Relaxed structures from a DFT study of Ca on Ga's site at the prismatic stacking fault on (11-20) in GaN (P63mc)

They can include metastable forms and reference structures, such as a clean host or a free molecule. Learned potentials proposed many of the starting structures, and made any amorphous part.

A guest at one site (CaGa119N120, charge -1), relaxed in r2SCAN:
240
Lattice="10.3685 0 0 0 11.0286 0 -2.5921 0 24.0629" pbc="T T T"
Ga -0.008 0.917 0.727
N 3.225 0.915 0.716
Ga 5.177 0.917 0.733
N 8.409 0.916 0.729
N 0.632 4.596 0.73
Ga 2.585 4.596 0.728
N 5.817 4.597 0.734
Ga 7.769 4.595 0.733
Ga -0.007 6.433 0.731
N 3.224 6.432 0.727
Ga 5.177 6.433 0.734
N 8.409 6.432 0.731
N 0.632 10.109 0.729
Ga 2.585 10.108 0.727
N 5.816 10.109 0.733
Ga 7.769 10.108 0.732
N 0.631 1.837 2.312
Ga 2.584 1.836 2.3
N 5.819 1.838 2.316
Ga 7.77 1.836 2.319
Ga -0.007 3.674 2.32
N 3.224 3.674 2.312
Ga 5.178 3.673 2.322
N 8.409 3.674 2.32
N 0.632 7.349 2.32
Ga 2.586 7.35 2.32
N 5.817 7.349 2.322
Ga 7.77 7.35 2.324
Ga -0.006 9.187 2.321
N 3.225 9.184 2.311
Ga 5.177 9.186 2.322
N 8.409 9.187 2.319
Ga -0.008 0.911 3.903
N 3.228 0.909 3.866
Ga 5.179 0.912 3.903
N 8.41 0.913 3.901
N 0.633 4.591 3.907
Ga 2.587 4.595 3.905
N 5.818 4.591 3.909
Ga 7.771 4.593 3.915
Ga -0.005 6.428 3.914
N 3.226 6.429 3.904
Ga 5.179 6.428 3.915
N 8.41 6.43 3.91
N 0.634 10.103 3.907
Ga 2.588 10.103 3.906
N 5.818 10.103 3.909
Ga 7.771 10.105 3.914
Ga 2.583 1.835 5.445
N 0.631 1.832 5.483
N 5.825 1.831 5.482
Ga 7.774 1.834 5.496
Ga -0.005 3.668 5.502
N 3.228 3.672 5.485
Ga 5.182 3.665 5.502
N 8.411 3.674 5.501
N 0.635 7.342 5.503
Ga 2.59 7.345 5.504
N 5.82 7.342 5.503
Ga 7.773 7.35 5.508
Ga -0.002 9.181 5.506
N 3.229 9.177 5.485
Ga 5.18 9.18 5.505
N 8.412 9.186 5.499
N 3.23 0.907 6.978
Ga 0.001 0.896 7.078
Ga 5.173 0.9 7.069
N 8.421 0.915 7.073
N 0.638 4.581 7.088
Ga 2.589 4.592 7.081
N 5.821 4.581 7.09
Ga 7.771 4.6 7.094
Ga -0.005 6.415 7.095
N 3.229 6.421 7.084
Ga 5.179 6.412 7.093
N 8.413 6.434 7.092
N 0.643 10.091 7.087
Ga 2.597 10.103 7.085
N 5.82 10.092 7.091
Ga 7.771 10.112 7.094
Ga 2.605 1.819 8.585
N 5.86 1.84 8.623
N 3.232 9.147 8.649
N 0.648 1.825 8.656
Ga 7.783 1.853 8.667
Ga 0.008 3.647 8.691
Ga 5.186 3.643 8.691
N 3.239 3.663 8.66
N 8.433 3.681 8.675
N 0.648 7.332 8.68
Ga 2.593 7.345 8.692
N 5.833 7.333 8.676
Ga 7.777 7.364 8.695
Ga 0.013 9.169 8.7
Ga 5.17 9.161 8.697
N 8.436 9.181 8.666
N 3.359 0.824 9.933
Ga -0.029 0.936 10.234
Ga 5.227 0.878 10.162
N 8.391 0.962 10.22
N 0.659 4.525 10.25
N 5.843 4.525 10.249
Ga 2.6 4.564 10.233
Ga 7.788 4.568 10.249
Ga 0.008 6.439 10.249
Ga 5.195 6.435 10.246
N 3.252 6.452 10.245
N 8.433 6.481 10.248
N 5.874 10.021 10.236
N 0.651 10.061 10.242
Ga 2.609 10.089 10.235
Ga 7.795 10.078 10.239
Ca 2.705 1.261 12.005
N 3.29 9.921 12.019
Ga 7.762 0.934 12.094
N 0.466 0.999 12.082
N 5.784 0.99 12.087
N 3.242 4.482 12.103
N 8.444 4.538 12.097
Ga 0.019 4.573 12.11
Ga 5.192 4.566 12.105
Ga 2.606 6.44 12.101
Ga 7.782 6.444 12.1
N 0.664 6.482 12.095
N 5.837 6.483 12.096
N 8.406 10.047 12.09
Ga -0.007 10.141 12.103
Ga 5.176 10.072 12.077
Ga 0.006 7.386 13.64
Ga 5.177 7.38 13.646
Ga 2.599 9.196 13.6
Ga 7.771 9.175 13.645
N 8.379 1.842 13.684
Ga -0.035 1.862 13.654
Ga 5.213 1.878 13.716
N 0.654 3.69 13.685
N 5.854 3.714 13.68
Ga 7.782 3.672 13.659
N 3.234 7.34 13.672
N 8.427 7.348 13.661
N 0.648 9.207 13.656
N 5.833 9.199 13.669
Ga 2.611 3.707 13.759
N 3.351 1.994 13.984
Ga 0.007 10.128 15.243
N 3.224 10.109 15.244
Ga 5.175 10.125 15.247
N 8.424 10.098 15.248
N 0.632 0.936 15.26
Ga 2.596 0.932 15.314
N 5.849 0.912 15.291
Ga 7.78 0.903 15.269
Ga 0 4.622 15.262
Ga 5.18 4.625 15.262
N 8.419 4.6 15.261
N 3.234 4.667 15.32
Ga 7.774 6.433 15.251
N 0.631 6.462 15.252
Ga 2.582 6.47 15.274
N 5.826 6.459 15.254
Ga 0.003 1.848 16.845
N 0.642 3.688 16.849
N 5.82 3.683 16.847
Ga 7.773 3.677 16.84
Ga -0.005 7.37 16.839
Ga 5.182 7.368 16.84
N 8.412 7.358 16.844
N 0.637 9.205 16.844
Ga 2.591 9.211 16.838
N 5.82 9.202 16.846
Ga 7.773 9.196 16.834
N 3.225 1.844 16.933
Ga 5.171 1.842 16.851
N 8.42 1.843 16.855
Ga 2.599 3.681 16.864
N 3.23 7.381 16.864
N 0.631 0.924 18.447
N 5.823 0.925 18.449
Ga 7.772 0.924 18.435
N -1.957 4.6 18.437
Ga -0.003 4.604 18.432
Ga 5.18 4.602 18.434
N 0.634 6.442 18.434
Ga 2.589 6.444 18.436
N 5.819 6.44 18.436
Ga 7.772 6.438 18.429
N -1.959 10.114 18.435
Ga -0.006 10.118 18.43
N 3.227 10.117 18.448
Ga 5.18 10.119 18.432
Ga 2.583 0.923 18.478
N 3.229 4.61 18.458
N -1.96 1.844 20.031
Ga -0.009 1.844 20.026
Ga 5.178 1.843 20.03
N 0.633 3.681 20.027
Ga 2.587 3.682 20.034
N 5.818 3.681 20.029
Ga 7.77 3.681 20.022
N -1.959 7.356 20.025
Ga -0.006 7.358 20.021
N 3.226 7.358 20.034
Ga 5.179 7.357 20.022
N 0.633 9.194 20.025
Ga 2.587 9.193 20.025
N 5.818 9.194 20.027
Ga 7.77 9.194 20.019
N 3.227 1.848 20.061
N 0.632 0.92 21.615
Ga 2.584 0.921 21.629
N 5.818 0.919 21.621
Ga 7.769 0.921 21.613
N -1.96 4.599 21.616
Ga -0.007 4.599 21.612
N 3.225 4.602 21.626
Ga 5.177 4.599 21.615
N 0.632 6.436 21.614
Ga 2.586 6.437 21.617
N 5.817 6.436 21.616
Ga 7.77 6.436 21.611
N -1.96 10.112 21.615
Ga -0.007 10.112 21.611
N 3.224 10.112 21.621
Ga 5.177 10.112 21.614
N -1.961 1.841 23.203
Ga -0.009 1.84 23.198
N 3.225 1.842 23.215
Ga 5.177 1.839 23.206
N 0.632 3.677 23.202
Ga 2.585 3.678 23.208
N 5.816 3.677 23.206
Ga 7.769 3.678 23.203
N -1.96 7.354 23.205
Ga -0.007 7.353 23.202
N 3.225 7.354 23.209
Ga 5.177 7.353 23.205
N 0.632 9.189 23.201
Ga 2.585 9.19 23.206
N 5.816 9.19 23.205
Ga 7.769 9.191 23.202

A guest at one site (CaGa119N120, charge -1), relaxed in r2SCAN:
240
Lattice="10.3685 0 0 0 11.0286 0 -2.5921 0 24.0629" pbc="T T T"
Ga -0.007 0.922 0.731
N 3.225 0.922 0.731
Ga 5.178 0.921 0.734
N 8.41 0.921 0.734
N 0.633 4.6 0.732
Ga 2.585 4.599 0.729
N 5.818 4.601 0.741
Ga 7.77 4.599 0.734
Ga -0.007 6.437 0.729
N 3.225 6.436 0.729
Ga 5.178 6.437 0.734
N 8.409 6.436 0.732
N 0.633 10.114 0.729
Ga 2.585 10.114 0.727
N 5.818 10.114 0.733
Ga 7.77 10.113 0.731
N 0.632 1.843 2.32
Ga 2.585 1.843 2.319
N 5.817 1.843 2.323
Ga 7.77 1.843 2.323
Ga -0.007 3.68 2.32
N 3.225 3.68 2.316
Ga 5.177 3.68 2.325
N 8.409 3.679 2.322
N 0.632 7.358 2.317
Ga 2.585 7.359 2.315
N 5.817 7.359 2.321
Ga 7.77 7.358 2.321
Ga -0.007 9.195 2.319
N 3.225 9.195 2.315
Ga 5.178 9.195 2.321
N 8.409 9.195 2.32
Ga -0.006 0.924 3.912
N 3.225 0.926 3.907
Ga 5.178 0.923 3.914
N 8.409 0.924 3.911
N 0.632 4.601 3.905
Ga 2.585 4.604 3.902
N 5.818 4.601 3.908
Ga 7.77 4.602 3.911
Ga -0.007 6.438 3.908
N 3.225 6.44 3.899
Ga 5.178 6.438 3.911
N 8.409 6.439 3.908
N 0.632 10.115 3.905
Ga 2.585 10.118 3.903
N 5.818 10.115 3.907
Ga 7.77 10.116 3.911
N 0.634 1.843 5.499
N 5.819 1.842 5.5
Ga 7.771 1.847 5.505
Ga 2.587 1.851 5.499
Ga -0.006 3.679 5.499
N 3.227 3.685 5.482
Ga 5.179 3.679 5.499
N 8.41 3.683 5.497
N 0.633 7.357 5.494
Ga 2.586 7.364 5.489
N 5.818 7.357 5.496
Ga 7.77 7.361 5.502
Ga -0.006 9.195 5.499
N 3.225 9.201 5.487
Ga 5.179 9.195 5.5
N 8.41 9.199 5.498
Ga -0.006 0.918 7.093
N 3.228 0.943 7.083
Ga 5.177 0.917 7.091
N 8.411 0.936 7.091
N 0.635 4.593 7.08
Ga 2.585 4.612 7.067
N 5.821 4.592 7.079
Ga 7.77 4.61 7.086
Ga -0.01 6.426 7.083
N 3.227 6.445 7.066
Ga 5.178 6.426 7.086
N 8.41 6.444 7.085
N 0.633 10.114 7.081
Ga 2.584 10.142 7.069
N 5.821 10.113 7.08
Ga 7.769 10.131 7.086
N 3.241 3.683 8.633
Ga 2.583 7.403 8.646
N 3.243 9.216 8.627
N 0.65 1.838 8.677
N 5.831 1.837 8.675
Ga 2.595 1.859 8.7
Ga 7.777 1.861 8.699
Ga 0.002 3.666 8.689
Ga 5.184 3.666 8.684
N 8.427 3.684 8.664
N 0.641 7.36 8.653
N 5.834 7.355 8.66
Ga 7.775 7.377 8.687
Ga -0.006 9.179 8.68
Ga 5.184 9.175 8.677
N 8.422 9.202 8.661
Ga 0.017 0.93 10.247
N 3.249 0.945 10.235
Ga 5.19 0.924 10.239
N 8.443 0.969 10.238
N 0.655 4.56 10.224
Ga 2.613 4.632 10.173
N 5.856 4.569 10.205
Ga 7.781 4.605 10.219
Ga 0.018 6.462 10.237
Ga 5.169 6.466 10.234
N 8.444 6.51 10.235
N 3.236 6.573 10.194
N 0.656 10.046 10.233
N 5.846 10.045 10.228
Ga 2.599 10.06 10.216
Ga 7.785 10.09 10.235
N 3.32 4.583 11.914
N 3.252 9.953 12.04
Ga 2.613 0.849 12.098
Ga 7.785 0.915 12.089
N 0.66 0.955 12.095
N 5.86 0.952 12.07
N 8.383 4.549 12.067
Ga -0.031 4.585 12.084
Ga 5.207 4.579 12.065
Ga 2.622 6.428 12.072
N 0.665 6.489 12.084
N 5.844 6.509 12.076
Ga 7.777 6.457 12.088
N 8.439 10.035 12.081
Ga 0.012 10.079 12.093
Ga 5.187 10.074 12.083
Ga -0.037 1.847 13.642
Ga 5.214 1.803 13.648
Ga 7.775 3.655 13.645
Ga 0.015 7.359 13.646
Ga 5.182 7.363 13.644
Ga 2.604 9.142 13.642
Ga 7.779 9.164 13.643
N 3.346 1.532 13.66
N 8.384 1.805 13.661
Ca 2.625 3.62 13.715
N 0.403 3.681 13.662
N 5.8 3.674 13.67
N 3.239 7.316 13.671
N 8.436 7.343 13.658
N 0.657 9.189 13.661
N 5.833 9.194 13.659
N 0.641 0.919 15.244
Ga 0.004 10.113 15.247
N 8.422 10.087 15.245
Ga 2.603 0.845 15.254
N 5.843 0.906 15.275
Ga 7.778 0.892 15.26
Ga -0.046 4.609 15.252
Ga 5.21 4.63 15.299
N 8.368 4.595 15.268
N 0.639 6.442 15.256
Ga 2.603 6.445 15.306
Ga 7.776 6.435 15.252
N 5.842 6.471 15.251
N 3.231 10.037 15.272
Ga 5.178 10.11 15.253
N 3.334 4.726 15.511
Ga 0.014 1.841 16.832
N 3.227 1.831 16.842
Ga 5.183 1.838 16.839
N 8.43 1.829 16.843
N 0.64 3.682 16.846
Ga 0.004 7.354 16.842
Ga 5.179 7.358 16.843
N 8.421 7.351 16.849
N 0.634 9.195 16.849
N 5.829 9.193 16.849
Ga 7.779 9.185 16.839
Ga 2.606 3.694 16.901
N 5.842 3.662 16.874
Ga 7.779 3.665 16.853
N 3.232 7.385 16.896
Ga 2.587 9.189 16.87
N 0.64 0.922 18.438
Ga 2.593 0.927 18.437
N 5.823 0.92 18.443
Ga 7.776 0.92 18.428
N -1.948 4.594 18.446
Ga 0.003 4.594 18.435
Ga 5.178 4.591 18.442
N 0.642 6.433 18.44
Ga 2.598 6.426 18.449
N 5.822 6.43 18.438
Ga 7.775 6.429 18.429
N -1.955 10.11 18.436
Ga -0.003 10.115 18.431
Ga 5.185 10.113 18.431
N 3.231 4.591 18.515
N 3.232 10.123 18.454
N -1.956 1.838 20.027
Ga -0.003 1.839 20.022
N 3.23 1.839 20.04
Ga 5.183 1.84 20.025
N 0.634 3.674 20.037
N 5.825 3.675 20.04
Ga 7.775 3.676 20.026
N -1.955 7.353 20.026
Ga -0.002 7.353 20.02
N 3.23 7.358 20.043
Ga 5.182 7.352 20.022
N 0.636 9.192 20.026
Ga 2.591 9.193 20.028
N 5.821 9.19 20.028
Ga 7.773 9.19 20.019
Ga 2.586 3.673 20.064
N 0.635 0.919 21.618
Ga 2.588 0.917 21.619
N 5.82 0.918 21.621
Ga 7.772 0.92 21.612
N -1.958 4.598 21.621
Ga -0.006 4.598 21.616
N 3.229 4.6 21.647
Ga 5.18 4.597 21.62
N 0.635 6.435 21.618
Ga 2.589 6.436 21.622
N 5.82 6.434 21.619
Ga 7.772 6.435 21.611
N -1.957 10.111 21.615
Ga -0.004 10.111 21.611
N 3.228 10.111 21.624
Ga 5.18 10.11 21.613
N -1.958 1.841 23.205
Ga -0.006 1.84 23.202
N 3.226 1.841 23.212
Ga 5.179 1.84 23.205
N 0.633 3.677 23.209
Ga 2.586 3.677 23.219
N 5.819 3.676 23.212
Ga 7.77 3.678 23.205
N -1.958 7.356 23.205
Ga -0.006 7.356 23.201
N 3.227 7.357 23.213
Ga 5.179 7.355 23.204
N 0.634 9.192 23.204
Ga 2.587 9.193 23.207
N 5.819 9.192 23.207
Ga 7.771 9.193 23.201

A guest at one site (CaGa119N120, charge -1), relaxed in r2SCAN:
240
Lattice="10.3685 0 0 0 11.0286 0 -2.5921 0 24.0629" pbc="T T T"
Ga -0.007 0.919 0.734
N 3.224 0.918 0.737
Ga 5.177 0.918 0.747
N 8.41 0.918 0.74
N 0.633 4.596 0.735
Ga 2.585 4.596 0.732
N 5.817 4.597 0.743
Ga 7.77 4.596 0.733
Ga -0.007 6.433 0.731
N 3.225 6.433 0.733
Ga 5.178 6.433 0.736
N 8.409 6.433 0.736
N 0.632 10.11 0.735
Ga 2.585 10.109 0.731
N 5.817 10.11 0.74
Ga 7.77 10.109 0.734
N 0.632 1.838 2.325
Ga 2.584 1.838 2.322
N 5.817 1.839 2.334
Ga 7.769 1.838 2.326
Ga -0.007 3.676 2.322
N 3.224 3.675 2.323
Ga 5.177 3.675 2.327
N 8.409 3.675 2.326
N 0.632 7.352 2.323
Ga 2.585 7.352 2.32
N 5.817 7.352 2.327
Ga 7.769 7.352 2.323
Ga -0.007 9.19 2.322
N 3.224 9.189 2.322
Ga 5.177 9.189 2.325
N 8.409 9.189 2.325
Ga -0.008 0.917 3.913
N 3.224 0.917 3.908
Ga 5.177 0.916 3.918
N 8.409 0.918 3.914
N 0.632 4.594 3.912
Ga 2.585 4.596 3.911
N 5.817 4.594 3.916
Ga 7.769 4.596 3.915
Ga -0.008 6.431 3.912
N 3.224 6.433 3.907
Ga 5.177 6.431 3.914
N 8.408 6.433 3.912
N 0.632 10.108 3.912
Ga 2.585 10.109 3.91
N 5.817 10.108 3.914
Ga 7.769 10.109 3.914
N 0.632 1.835 5.501
Ga 2.585 1.84 5.495
N 5.818 1.835 5.504
Ga 7.77 1.84 5.505
Ga -0.007 3.672 5.504
N 3.225 3.677 5.499
Ga 5.178 3.671 5.506
N 8.409 3.677 5.504
N 0.632 7.349 5.501
N 5.817 7.348 5.503
Ga 2.585 7.354 5.497
Ga 7.77 7.354 5.504
Ga -0.006 9.186 5.504
N 3.225 9.19 5.498
Ga 5.178 9.185 5.504
N 8.409 9.191 5.503
Ga -0.008 0.907 7.089
N 3.227 0.925 7.073
Ga 5.177 0.906 7.089
N 8.41 0.925 7.089
N 0.633 4.585 7.091
Ga 2.584 4.603 7.087
N 5.818 4.584 7.093
Ga 7.768 4.604 7.093
Ga -0.009 6.419 7.087
N 3.226 6.434 7.078
Ga 5.176 6.417 7.088
N 8.41 6.437 7.089
N 0.634 10.102 7.089
Ga 2.585 10.122 7.084
N 5.819 10.101 7.089
Ga 7.769 10.12 7.091
N 0.646 1.833 8.668
Ga 2.59 1.85 8.673
N 5.832 1.831 8.668
Ga 7.775 1.854 8.691
Ga -0.002 3.656 8.694
N 3.237 3.677 8.668
Ga 5.182 3.654 8.695
N 8.422 3.679 8.675
N 0.643 7.347 8.664
N 5.832 7.344 8.664
Ga 2.587 7.372 8.669
Ga 7.773 7.37 8.687
Ga -0.002 9.171 8.69
N 3.239 9.188 8.654
Ga 5.181 9.166 8.686
N 8.423 9.192 8.669
Ga 0.007 0.925 10.235
N 3.254 0.935 10.183
Ga 5.194 0.917 10.23
N 8.437 0.963 10.228
N 0.657 4.545 10.235
N 5.838 4.541 10.239
Ga 2.601 4.593 10.229
Ga 7.779 4.582 10.242
Ga 0.002 6.451 10.235
N 3.248 6.506 10.211
Ga 5.188 6.453 10.236
N 8.43 6.491 10.234
N 0.66 10.046 10.237
N 5.843 10.037 10.234
Ga 2.602 10.073 10.234
Ga 7.784 10.085 10.242
Ga 2.602 0.965 12.026
Ga 7.791 0.926 12.082
N 0.649 0.981 12.077
N 5.866 0.958 12.061
N 8.438 4.547 12.081
Ga 0.01 4.588 12.093
N 3.246 4.603 12.062
Ga 5.182 4.597 12.096
N 0.65 6.501 12.076
Ga 2.593 6.465 12.066
N 5.847 6.5 12.077
Ga 7.785 6.452 12.092
N 3.243 10.047 12.08
N 8.449 10.047 12.081
Ga 0.022 10.097 12.099
Ga 5.187 10.093 12.093
N 3.332 1.969 13.391
N 8.383 1.845 13.638
Ga -0.034 1.857 13.643
Ga 5.207 1.882 13.588
N 0.647 3.685 13.649
Ga 2.601 3.687 13.598
Ga 7.779 3.674 13.641
N 3.241 7.305 13.632
Ga 0.007 7.373 13.645
Ga 5.18 7.371 13.639
Ga 2.608 9.132 13.643
N 5.852 9.184 13.633
Ga 7.78 9.165 13.634
N 5.848 3.713 13.652
N 8.431 7.34 13.656
N 0.651 9.195 13.661
N 0.421 0.935 15.241
Ca 2.664 0.925 15.239
N 5.774 0.934 15.241
Ga 7.761 0.911 15.247
Ga 0.01 4.605 15.248
N 3.226 4.573 15.245
Ga 5.177 4.609 15.248
N 8.426 4.591 15.242
N 0.646 6.444 15.241
Ga 2.6 6.415 15.248
N 5.821 6.449 15.242
Ga 7.773 6.422 15.247
N 3.325 9.837 15.244
Ga -0.038 10.127 15.249
Ga 5.203 10.074 15.249
N 8.371 10.083 15.242
Ga -0.037 1.844 16.835
N 0.637 3.686 16.844
N 5.84 3.714 16.841
Ga 7.777 3.69 16.839
N 8.421 7.341 16.838
Ga 0.005 7.355 16.835
Ga 5.179 7.353 16.842
Ga 2.604 9.142 16.837
N 0.638 9.192 16.836
Ga 7.778 9.179 16.845
N 8.369 1.847 16.856
Ga 5.205 1.869 16.882
Ga 2.603 3.703 16.886
N 3.229 7.298 16.868
N 5.841 9.181 16.864
N 3.323 1.973 17.084
N 0.636 0.927 18.438
Ga 7.777 0.915 18.443
N -1.95 4.599 18.442
Ga 0.002 4.599 18.433
Ga 5.177 4.604 18.435
N 0.632 6.44 18.441
N 5.828 6.439 18.442
Ga 7.777 6.434 18.431
N -1.942 10.107 18.436
Ga 0.011 10.115 18.424
N 3.225 10.11 18.436
Ga 5.18 10.113 18.431
Ga 2.601 0.942 18.48
N 5.84 0.91 18.462
N 3.23 4.633 18.484
Ga 2.585 6.439 18.461
N -1.95 1.84 20.036
Ga 0.002 1.839 20.025
Ga 5.176 1.836 20.031
N 0.64 3.677 20.031
Ga 2.597 3.672 20.038
N 5.82 3.675 20.029
Ga 7.773 3.675 20.021
N -1.956 7.357 20.029
Ga -0.004 7.359 20.023
N 3.23 7.369 20.047
Ga 5.182 7.358 20.024
N 0.638 9.195 20.029
Ga 2.592 9.202 20.028
N 5.821 9.194 20.033
Ga 7.774 9.195 20.019
N 3.228 1.837 20.099
N 0.632 0.918 21.628
N 5.823 0.919 21.63
Ga 7.773 0.921 21.617
N -1.957 4.597 21.619
Ga -0.003 4.596 21.612
N 3.228 4.601 21.634
Ga 5.18 4.596 21.614
N 0.635 6.435 21.618
Ga 2.589 6.437 21.62
N 5.82 6.434 21.62
Ga 7.772 6.434 21.611
N -1.957 10.111 21.619
Ga -0.005 10.111 21.613
N 3.228 10.112 21.632
Ga 5.181 10.112 21.616
Ga 2.585 0.917 21.651
N -1.959 1.841 23.213
Ga -0.008 1.84 23.208
N 3.227 1.842 23.237
Ga 5.179 1.839 23.211
N 0.633 3.677 23.209
Ga 2.587 3.678 23.213
N 5.818 3.677 23.211
Ga 7.771 3.677 23.203
N -1.959 7.353 23.208
Ga -0.006 7.353 23.203
N 3.226 7.354 23.217
Ga 5.179 7.353 23.205
N 0.633 9.189 23.209
Ga 2.587 9.189 23.21
N 5.818 9.189 23.212
Ga 7.77 9.191 23.203

A guest at one site (CaGa119N120, charge -1), relaxed in r2SCAN:
240
Lattice="10.3685 0 0 0 11.0286 0 -2.5921 0 24.0629" pbc="T T T"
Ga -0.006 0.92 0.732
N 3.226 0.919 0.738
Ga 5.179 0.918 0.739
N 8.411 0.919 0.741
N 0.633 4.598 0.741
Ga 2.585 4.598 0.736
Ga 7.771 4.597 0.739
Ga -0.005 6.435 0.732
N 3.226 6.435 0.738
Ga 5.18 6.436 0.742
N 8.411 6.435 0.74
N 0.634 10.111 0.737
Ga 2.587 10.111 0.733
N 5.819 10.111 0.746
Ga 7.771 10.11 0.734
N 5.82 4.6 0.765
N 0.633 1.84 2.327
Ga 2.586 1.84 2.323
N 5.817 1.839 2.333
Ga 7.77 1.84 2.326
Ga -0.007 3.677 2.325
N 3.224 3.677 2.328
Ga 5.177 3.677 2.338
N 8.41 3.676 2.332
N 0.633 7.355 2.327
Ga 2.586 7.355 2.323
N 5.818 7.356 2.334
Ga 7.77 7.355 2.325
Ga -0.006 9.192 2.323
N 3.225 9.192 2.327
Ga 5.178 9.192 2.329
N 8.41 9.192 2.329
Ga -0.007 0.92 3.914
N 3.224 0.921 3.914
Ga 5.177 0.919 3.918
N 8.409 0.921 3.918
N 0.632 4.598 3.915
Ga 2.584 4.599 3.912
N 5.818 4.598 3.924
Ga 7.77 4.599 3.917
Ga -0.007 6.435 3.914
N 3.224 6.436 3.914
Ga 5.178 6.434 3.919
N 8.409 6.436 3.917
N 0.632 10.111 3.915
Ga 2.585 10.113 3.913
N 5.817 10.111 3.919
Ga 7.77 10.113 3.916
N 0.632 1.838 5.505
Ga 2.585 1.844 5.503
N 5.817 1.838 5.508
Ga 7.77 1.843 5.507
Ga -0.007 3.676 5.504
N 3.225 3.68 5.499
Ga 5.177 3.675 5.509
N 8.409 3.68 5.507
N 0.632 7.353 5.505
Ga 2.585 7.359 5.502
N 5.817 7.353 5.509
Ga 7.77 7.358 5.507
Ga -0.007 9.19 5.505
N 3.224 9.196 5.504
Ga 5.178 9.19 5.508
N 8.409 9.195 5.507
Ga -0.009 0.91 7.091
N 3.225 0.928 7.089
Ga 5.175 0.909 7.093
N 8.409 0.928 7.095
N 0.632 4.592 7.089
Ga 2.583 4.612 7.079
N 5.818 4.592 7.092
Ga 7.767 4.611 7.091
Ga -0.009 6.426 7.092
N 3.224 6.446 7.089
Ga 5.175 6.425 7.094
N 8.409 6.444 7.095
N 0.632 10.105 7.093
Ga 2.583 10.125 7.089
N 5.817 10.104 7.095
Ga 7.767 10.124 7.093
N 3.239 3.681 8.647
N 0.644 1.837 8.672
N 5.829 1.835 8.673
Ga 2.588 1.861 8.684
Ga 7.773 1.859 8.693
Ga -0.006 3.66 8.685
Ga 5.182 3.66 8.687
N 8.42 3.682 8.669
N 0.643 7.353 8.673
Ga 2.588 7.379 8.687
N 5.829 7.351 8.675
Ga 7.773 7.375 8.695
Ga -0.004 9.176 8.693
N 3.236 9.203 8.67
Ga 5.18 9.174 8.693
N 8.421 9.199 8.676
Ga 0.005 0.94 10.242
Ga 5.188 0.938 10.241
N 3.247 0.986 10.233
N 8.432 0.98 10.241
N 0.651 4.545 10.227
N 5.845 4.541 10.23
Ga 2.593 4.583 10.202
Ga 7.784 4.583 10.236
Ga 0.005 6.45 10.24
Ga 5.189 6.446 10.24
N 3.249 6.494 10.223
N 8.431 6.493 10.24
N 0.655 10.06 10.238
Ga 2.597 10.106 10.235
N 5.839 10.057 10.238
Ga 7.78 10.1 10.242
N 3.246 4.505 12.01
Ga 2.602 0.944 12.091
Ga 7.783 0.937 12.097
N 0.658 0.979 12.083
N 5.841 0.978 12.082
N 8.439 4.535 12.075
Ga 0.011 4.577 12.088
Ga 5.183 4.566 12.082
Ga 2.608 6.426 12.079
Ga 7.78 6.44 12.096
N 0.662 6.484 12.08
N 5.838 6.48 12.084
Ga 0.004 10.102 12.093
N 3.25 10.07 12.07
Ga 5.191 10.1 12.094
N 8.432 10.057 12.083
Ga 5.182 1.854 13.645
Ga 2.601 3.671 13.597
N 5.85 3.666 13.626
Ga 7.779 3.651 13.629
N 8.43 7.348 13.645
Ga 0.005 7.367 13.637
N 3.241 7.375 13.602
Ga 5.179 7.372 13.636
N 0.643 9.196 13.644
Ga 2.587 9.17 13.609
N 5.838 9.194 13.644
Ga 7.779 9.169 13.639
N 3.236 1.828 13.658
N 8.437 1.829 13.653
Ga 0.013 1.857 13.65
N 0.646 3.683 13.65
N 3.322 4.717 14.994
N 0.638 0.919 15.241
Ga 2.6 0.851 15.245
N 5.84 0.908 15.215
Ga 7.775 0.894 15.237
Ga -0.041 4.607 15.247
Ga 5.203 4.631 15.2
N 8.369 4.596 15.22
N 0.638 6.443 15.232
Ga 2.601 6.444 15.199
Ga 7.775 6.435 15.244
N 5.839 6.472 15.236
N 3.229 10.041 15.207
Ga 0.002 10.114 15.246
Ga 5.176 10.112 15.239
N 8.421 10.088 15.236
N 3.325 1.556 16.834
Ga -0.037 1.84 16.834
Ga 5.206 1.787 16.835
N 8.371 1.811 16.834
N 0.417 3.68 16.834
Ca 2.661 3.674 16.838
N 5.776 3.679 16.834
Ga 7.765 3.672 16.834
N 3.227 7.333 16.834
Ga 0.015 7.35 16.834
Ga 5.181 7.355 16.834
N 8.428 7.35 16.833
N 0.646 9.192 16.834
Ga 2.603 9.175 16.835
N 5.822 9.199 16.834
Ga 7.777 9.184 16.834
N 0.638 0.915 18.429
Ga 2.603 0.866 18.431
Ga 7.778 0.906 18.439
Ga -0.038 4.597 18.428
N 8.37 4.603 18.449
N 0.638 6.437 18.437
Ga 7.778 6.446 18.431
N 5.84 6.466 18.434
N -1.948 10.097 18.432
Ga 0.005 10.106 18.428
Ga 5.179 10.105 18.435
N 5.84 0.904 18.457
Ga 5.206 4.622 18.474
Ga 2.604 6.458 18.476
N 3.23 10.052 18.461
N 3.325 4.729 18.677
N -1.942 1.834 20.027
Ga 0.012 1.841 20.016
N 3.225 1.837 20.027
Ga 5.18 1.838 20.022
N 0.637 3.681 20.03
Ga 7.777 3.67 20.035
N -1.949 7.355 20.033
Ga 0.002 7.353 20.025
Ga 5.177 7.358 20.027
N 0.633 9.194 20.033
N 5.828 9.193 20.035
Ga 7.778 9.189 20.024
Ga 2.602 3.698 20.073
N 5.84 3.664 20.055
N 3.23 7.388 20.074
Ga 2.586 9.194 20.054
N 0.639 0.922 21.622
Ga 2.592 0.929 21.62
N 5.822 0.921 21.625
Ga 7.774 0.922 21.611
N -1.95 4.596 21.628
Ga 0.002 4.595 21.617
Ga 5.176 4.591 21.623
N 0.64 6.433 21.623
Ga 2.597 6.428 21.629
N 5.821 6.431 21.621
Ga 7.774 6.431 21.613
N -1.956 10.113 21.621
Ga -0.004 10.115 21.615
N 3.23 10.125 21.639
Ga 5.183 10.113 21.616
N 3.229 4.593 21.691
N -1.957 1.839 23.211
Ga -0.005 1.839 23.205
N 3.228 1.84 23.224
Ga 5.181 1.84 23.208
N 0.632 3.675 23.22
Ga 2.585 3.674 23.243
N 5.823 3.676 23.222
Ga 7.773 3.677 23.209
N -1.957 7.354 23.21
Ga -0.003 7.353 23.204
N 3.228 7.358 23.225
Ga 5.18 7.352 23.205
N 0.635 9.192 23.211
Ga 2.589 9.194 23.212
N 5.82 9.19 23.213
Ga 7.772 9.191 23.204
